Relaxed structures: ZnS0.25Se0.625Te0.125/Hg0.3125Mg0.6875S on GaAs(001)

Each layer is strained to the substrate's lattice, and an alloy is one quasirandom cell.

Bulk ZnS0.25Se0.625Te0.125, strained in its (001) plane (4 S, 10 Se, 2 Te and 16 Zn atoms), relaxed in r2SCAN+rVV10:
32
Lattice="7.9917 0 0 0 7.9917 0 0 0 11.2194" pbc="T T T"
Zn 4.08 3.977 0.59
Zn 7.908 4.002 0.608
Zn 4.003 0.02 0.795
Zn 7.987 0.007 0.803
S 2.005 0.04 2.086
S 5.988 0.036 2.09
Te 2.006 3.97 2.1
Se 5.985 3.967 2.104
Zn 5.911 6.076 3.382
Zn 6.045 1.92 3.527
Zn 2.089 6.157 3.45
Zn 1.934 1.85 3.588
S 7.981 1.944 4.918
Se 3.999 1.952 4.916
Se 4.01 6.036 4.925
Te 7.983 6.024 4.922
Zn 0.005 3.835 6.307
Zn 3.988 3.983 6.286
Zn 3.941 0.008 6.388
Zn 0.057 0.138 6.405
S 2.002 0.021 7.728
Se 5.991 0.023 7.714
Se 2.002 3.973 7.731
Se 5.988 3.971 7.72
Zn 2.007 1.927 9.095
Zn 5.981 1.976 9.134
Zn 6.008 6.017 9.093
Zn 1.991 6.063 9.071
Se 3.994 1.941 10.508
Se 7.99 1.951 10.511
Se 4.003 6.045 10.505
Se 7.991 6.05 10.511

A superlattice of the two layers (9 Hg, 15 Mg, 31 S, 13 Se, 4 Te and 24 Zn atoms), relaxed in r2SCAN:
96
Lattice="7.9917 0 0 0 7.9917 0 0 0 34.3323" pbc="T T T"
Zn 4.075 3.971 0.605
Zn 7.906 4.024 0.618
Zn 3.972 0.031 0.773
Zn 7.973 0.008 0.774
S 1.983 0.047 2.077
S 5.97 0.042 2.064
Te 2 3.99 2.111
Se 5.982 3.964 2.1
Zn 5.904 6.082 3.354
Zn 6.027 1.912 3.51
Zn 2.083 6.185 3.453
Zn 1.914 1.857 3.572
S 7.963 1.946 4.901
Se 3.984 1.955 4.898
Se 4.008 6.043 4.911
Te 7.967 6.031 4.904
Zn 7.977 3.841 6.281
Zn 3.974 3.986 6.266
Zn 3.923 0.015 6.37
Zn 0.029 0.141 6.385
S 1.981 0.03 7.701
Se 5.971 0.028 7.698
Se 1.985 3.976 7.703
Se 5.976 3.973 7.7
Zn 1.978 6.071 9.034
Zn 1.995 1.933 9.071
Zn 5.975 1.98 9.114
Zn 5.998 6.017 9.069
Se 3.985 1.944 10.481
Se 7.984 1.952 10.491
Se 3.989 6.048 10.469
Se 7.985 6.057 10.481
Zn 4.069 3.984 11.772
Zn 7.913 4.011 11.791
Zn 4.008 0.019 11.981
Zn 7.986 0.007 12
S 2.016 0.044 13.276
S 5.981 0.021 13.286
Te 2.003 3.975 13.294
Se 5.983 3.96 13.272
Zn 5.904 6.047 14.561
Zn 2.136 6.168 14.635
Zn 6.035 1.918 14.714
Zn 1.921 1.849 14.788
S 7.962 1.927 16.051
Se 3.998 2.012 16.103
Se 4.032 5.943 16.117
Te 0.008 6.054 16.075
Hg 0.059 3.884 17.738
Mg 3.995 3.96 17.751
Hg 4.017 7.984 17.784
Hg 7.989 0.098 17.895
S 5.943 4.029 19.211
S 2.101 3.961 19.294
S 2.034 0.017 19.417
S 5.976 7.973 19.403
Mg 6.014 5.942 20.716
Mg 2.013 5.957 20.722
Mg 2.017 2.022 20.761
Hg 5.957 2.072 20.852
S 0.007 5.974 22.126
S 4.024 5.977 22.125
S 0.093 2.007 22.254
S 3.888 2.008 22.306
Mg 4.023 4.043 23.6
Mg 7.985 4.026 23.592
Mg 4.024 7.94 23.578
Mg 7.988 7.951 23.576
S 2.007 4.117 24.934
S 2.015 7.889 24.947
S 6.004 3.996 25.009
S 6.001 7.974 25.012
Hg 2.035 2.015 26.36
Mg 5.989 1.993 26.407
Mg 5.986 5.98 26.432
Mg 2.022 5.993 26.453
S 7.948 2.019 27.846
S 4 5.878 27.841
S 0.011 5.973 27.774
S 4.074 2.076 27.912
Hg 0.046 7.97 29.342
Hg 3.958 7.955 29.31
Hg 0.018 4.021 29.43
Mg 3.982 4.003 29.398
S 5.994 7.877 30.842
S 2.081 4.014 30.936
S 5.913 4.092 30.872
S 2.006 7.981 30.958
Mg 1.984 2.003 32.309
Hg 5.998 1.957 32.265
Mg 2.007 5.997 32.367
Mg 5.978 6.012 32.362
S 7.973 6.05 33.749
S 0.044 1.977 33.786
S 3.933 1.956 33.762
S 4.005 6.042 33.784
